Relaxed surfaces of TaNbCo6 (Fm-3m)

Miller indices refer to the conventional cell with roughly a = 7.2 Å. A slab's termination, or an adsorbate's site, needn't be the most stable one. Unless it was free, the lattice is the bulk crystal's, which may come from another functional.

A (111) slab (18 Co, 3 Nb and 3 Ta atoms, net moment 12.8 μB), relaxed in r2SCAN with the first 8 atoms held:
24
Lattice="5.1209 0 0 -2.5605 4.4348 0 0 0 25.353" pbc="T T F"
Co 1.28 0.739 11.631
Co 3.841 0.739 11.631
Ta 0 2.957 11.631
Co 2.56 2.957 11.631
Nb 0 0 13.722
Co 2.56 0 13.722
Co -1.28 2.217 13.722
Co 1.28 2.217 13.722
Ta 0 0 7.507
Co -1.255 2.232 7.477
Co 1.255 2.232 7.477
Co 0 4.406 7.477
Co 0 1.473 9.511
Co -1.285 3.699 9.511
Co 1.285 3.699 9.511
Nb 2.56 1.478 9.569
Co 0 1.486 15.849
Ta 2.56 1.478 15.78
Co -1.273 3.692 15.849
Co 1.273 3.692 15.849
Co 1.253 0.724 17.869
Co 3.868 0.724 17.869
Nb 0 2.957 17.879
Co 2.56 2.988 17.869

A (100) slab (18 Co, 3 Nb and 3 Ta atoms, net moment 15.1 μB), relaxed in r2SCAN with the first 8 atoms held:
24
Lattice="5.1209 0 0 0 5.1209 0 0 0 23.9526" pbc="T T F"
Co 1.28 1.28 11.071
Co 3.841 1.28 11.071
Co 1.28 3.841 11.071
Co 3.841 3.841 11.071
Nb 0 0 12.882
Co 2.56 0 12.882
Co 0 2.56 12.882
Ta 2.56 2.56 12.882
Co 1.277 1.277 7.424
Co 3.843 1.277 7.424
Co 1.277 3.843 7.424
Co 3.843 3.843 7.424
Co 2.56 0 9.232
Co 0 2.56 9.232
Ta 0 0 9.324
Nb 2.56 2.56 9.327
Co 1.282 1.282 14.716
Co 3.839 1.282 14.716
Co 1.282 3.839 14.716
Co 3.839 3.839 14.716
Co 2.56 0 16.282
Co 0 2.56 16.282
Ta 0 0 16.5
Nb 2.56 2.56 16.55

A (110) slab (30 Co, 5 Nb and 5 Ta atoms, net moment 22 μB), relaxed in r2SCAN with the first 16 atoms held:
40
Lattice="5.1209 0 0 0 7.2421 0 0 0 26.4221" pbc="T T F"
Co 0 0 11.291
Nb 2.56 0 11.291
Co 0 3.621 11.291
Ta 2.56 3.621 11.291
Co 1.28 1.811 12.571
Co 3.841 1.811 12.571
Co 1.28 5.432 12.571
Co 3.841 5.432 12.571
Ta 0 0 13.851
Co 2.56 0 13.851
Nb 0 3.621 13.851
Co 2.56 3.621 13.851
Co 1.28 1.811 15.131
Co 3.841 1.811 15.131
Co 1.28 5.432 15.131
Co 3.841 5.432 15.131
Co 1.382 1.804 7.569
Co 3.739 1.804 7.569
Co 1.382 5.438 7.569
Co 3.739 5.438 7.569
Co 2.56 0 8.645
Co 2.56 3.621 8.64
Ta 0 0 8.743
Nb 0 3.621 8.724
Co 1.279 1.813 10.012
Co 3.842 1.813 10.012
Co 1.279 5.429 10.012
Co 3.842 5.429 10.012
Nb 2.56 0 16.387
Ta 2.56 3.621 16.384
Co 0 0 16.453
Co 0 3.621 16.469
Co 1.267 1.815 17.746
Co 3.854 1.815 17.746
Co 1.267 5.427 17.746
Co 3.854 5.427 17.746
Ta 0 0 18.814
Co 2.56 0 18.85
Nb 0 3.621 18.845
Co 2.56 3.621 18.847

A (331) slab (42 Co, 7 Nb and 7 Ta atoms, net moment 31.3 μB), relaxed in r2SCAN with the first 20 atoms held:
56
Lattice="5.1209 0 0 2.5605 11.1608 0 0 0 26.5301" pbc="T T F"
Ta 0 0 11.604
Co 2.56 0 11.604
Co 1.28 5.58 11.604
Co 3.841 5.58 11.604
Co 1.28 2.056 12.434
Co 3.841 2.056 12.434
Nb 2.56 7.636 12.434
Co 5.121 7.636 12.434
Ta 2.56 4.112 13.265
Co 5.121 4.112 13.265
Co 3.841 9.692 13.265
Co 6.401 9.692 13.265
Nb 2.56 0.587 14.096
Co 5.121 0.587 14.096
Co 3.841 6.168 14.096
Co 6.401 6.168 14.096
Co 1.28 2.643 14.926
Co 3.841 2.643 14.926
Co 2.56 8.224 14.926
Ta 5.121 8.224 14.926
Co 1.228 0.921 7.428
Co 3.893 0.921 7.428
Co 5.121 2.846 8.33
Ta 2.56 2.829 8.353
Co 3.729 8.594 8.484
Co 6.513 8.594 8.484
Co 2.56 10.732 8.963
Co 1.32 4.967 9.058
Co 3.801 4.967 9.058
Nb 5.121 10.71 9.086
Co 2.56 6.911 9.859
Co 1.291 1.498 10.01
Co 3.83 1.498 10.01
Ta 5.121 6.994 9.971
Co 2.56 3.557 10.74
Co 3.848 9.109 10.742
Co 6.394 9.109 10.742
Nb 5.121 3.543 10.783
Nb 5.121 4.701 15.732
Co 2.56 4.708 15.789
Co 3.839 10.265 15.795
Co 6.403 10.265 15.795
Co 2.56 1.195 16.623
Ta 5.121 1.199 16.558
Co 3.835 6.773 16.619
Co 6.406 6.773 16.619
Nb 2.56 8.734 17.374
Co 1.294 3.242 17.471
Co 3.827 3.242 17.471
Co 5.121 8.79 17.476
Ta 2.56 5.263 18.083
Co 5.121 5.266 18.132
Co 3.868 10.818 18.185
Co 6.374 10.818 18.185
Co 5.121 1.694 18.943
Nb 2.56 1.757 18.93
